Relaxed structures: β-Al0.25In0.25Ga1.5O3/β-Al1.5In0.5O3 on β-Al0.5In0.5GaO3(010)

Each layer is strained to the substrate's lattice, and an alloy is one ordered cell. In a superlattice, the layers' middles were held while the interfaces relaxed.

A superlattice of the two layers (Al25Ga20In11O84), relaxed in r2SCAN:
140
Lattice="5.867 0 0 -2.7913 12.1905 0 0 0 21.2506" pbc="T T T"
In 2.996 4.159 0
In 0.07 8.073 0.045
O 2.898 10.348 0.003
Ga 1.327 1.787 1.502
O 1.522 3.868 1.537
O 4.414 4.065 1.515
Ga 0.073 5.027 1.528
Al 1.699 10.332 1.517
O -1.303 12.045 1.481
O 1.546 12.175 1.516
Ga 3.047 7.319 1.562
O 1.521 8.386 1.61
O -1.221 8.186 1.679
O 0.135 1.838 3.042
O 0.184 6.127 3.022
Ga -1.362 11.041 3.034
Ga 4.366 0.972 3.061
O 2.761 1.946 3.056
In 3.041 4.135 3.061
O 2.973 6.292 3.077
Ga 0.076 8.127 3.096
O 0.291 10.128 3.062
O 2.825 10.264 3.056
Ga 1.327 1.807 4.575
O 1.529 3.908 4.575
O 4.454 4.112 4.575
Ga 0.098 5.106 4.575
Ga 3.068 7.362 4.575
O -1.147 8.176 4.575
O 1.469 8.339 4.575
Al 1.653 10.262 4.575
O -1.317 12.052 4.575
O 1.53 12.117 4.575
Ga 4.359 0.961 6.1
O 0.125 1.834 6.1
O 2.764 1.959 6.1
In 3.049 4.168 6.1
O 0.199 6.147 6.1
O 3.009 6.334 6.1
Ga 0.067 8.112 6.1
O 0.283 10.107 6.1
O 2.821 10.213 6.1
Ga -1.376 11.021 6.1
Ga 1.316 1.806 7.638
O 1.52 3.899 7.619
O 4.456 4.105 7.626
Ga 3.069 7.348 7.624
O -1.138 8.143 7.608
O 1.476 8.342 7.631
Al 1.657 10.294 7.639
O -1.308 12.065 7.62
O 1.534 12.148 7.639
Ga 0.095 5.114 7.65
In 3.033 4.127 9.144
O 2.967 6.283 9.119
Ga 0.088 8.116 9.101
O 0.292 10.142 9.137
Ga 4.379 0.987 9.174
O 0.171 1.814 9.215
O 2.752 1.945 9.203
O 0.192 6.073 9.243
O 2.829 10.298 9.151
Ga -1.354 11.073 9.175
O -1.216 8.184 10.509
Ga 3.054 7.313 10.633
O 1.529 8.389 10.578
O 4.341 0.012 10.733
Al 1.353 1.783 10.703
O 1.467 3.836 10.663
O 4.438 4.142 10.666
Al 0.088 4.987 10.669
Al 1.696 10.35 10.686
O -1.291 12.099 10.715
In 0.084 8.044 12.141
Al 4.393 1.019 12.195
O 0.162 1.778 12.192
O 2.789 1.926 12.17
In 3 4.144 12.17
O 0.18 5.866 12.21
O 2.944 6.347 12.214
O 0.285 10.249 12.188
O 2.908 10.354 12.184
Al -1.329 11.131 12.199
O 4.354 0.087 13.701
Al 1.339 1.771 13.701
O 1.456 3.78 13.689
O 4.4 4.08 13.699
Al 0.059 4.906 13.7
Al 3.024 7.299 13.708
O -1.313 8.119 13.679
O 1.618 8.405 13.686
Al 1.725 10.404 13.7
O -1.282 12.09 13.694
Al 4.394 1.03 15.208
O 0.169 1.771 15.208
O 2.783 1.918 15.208
In 2.974 4.13 15.208
O 0.168 5.845 15.208
O 2.907 6.346 15.208
In 0.101 8.06 15.208
O 0.293 10.273 15.208
O 2.907 10.42 15.208
Al -1.318 11.16 15.208
O 4.352 0.098 16.718
Al 1.343 1.766 16.718
O 1.446 3.781 16.718
O 4.393 4.089 16.718
Al 0.053 4.909 16.718
Al 3.022 7.281 16.718
O -1.318 8.101 16.718
O 1.63 8.409 16.718
Al 1.732 10.425 16.718
O -1.276 12.092 16.718
Al 4.396 1.033 18.216
O 0.169 1.776 18.22
O 2.782 1.917 18.231
In 2.977 4.144 18.229
O 0.167 5.854 18.212
O 2.916 6.357 18.233
In 0.093 8.057 18.239
O 0.292 10.259 18.213
O 2.916 10.391 18.216
Al -1.317 11.145 18.221
O 4.35 0.033 19.673
Al 1.362 1.769 19.707
O 1.459 3.804 19.728
O 4.404 4.089 19.732
Al 0.06 4.913 19.715
Al 3.023 7.308 19.734
O 1.614 8.407 19.75
Al 1.733 10.378 19.724
O -1.29 12.077 19.736
O -1.328 8.151 19.757
Ga 4.378 1.009 21.231
O 0.173 1.825 21.187
O 2.746 1.951 21.199
O 0.177 5.923 21.164
O 2.955 6.356 21.228
O 0.284 10.253 21.248
Al -1.336 11.114 21.229
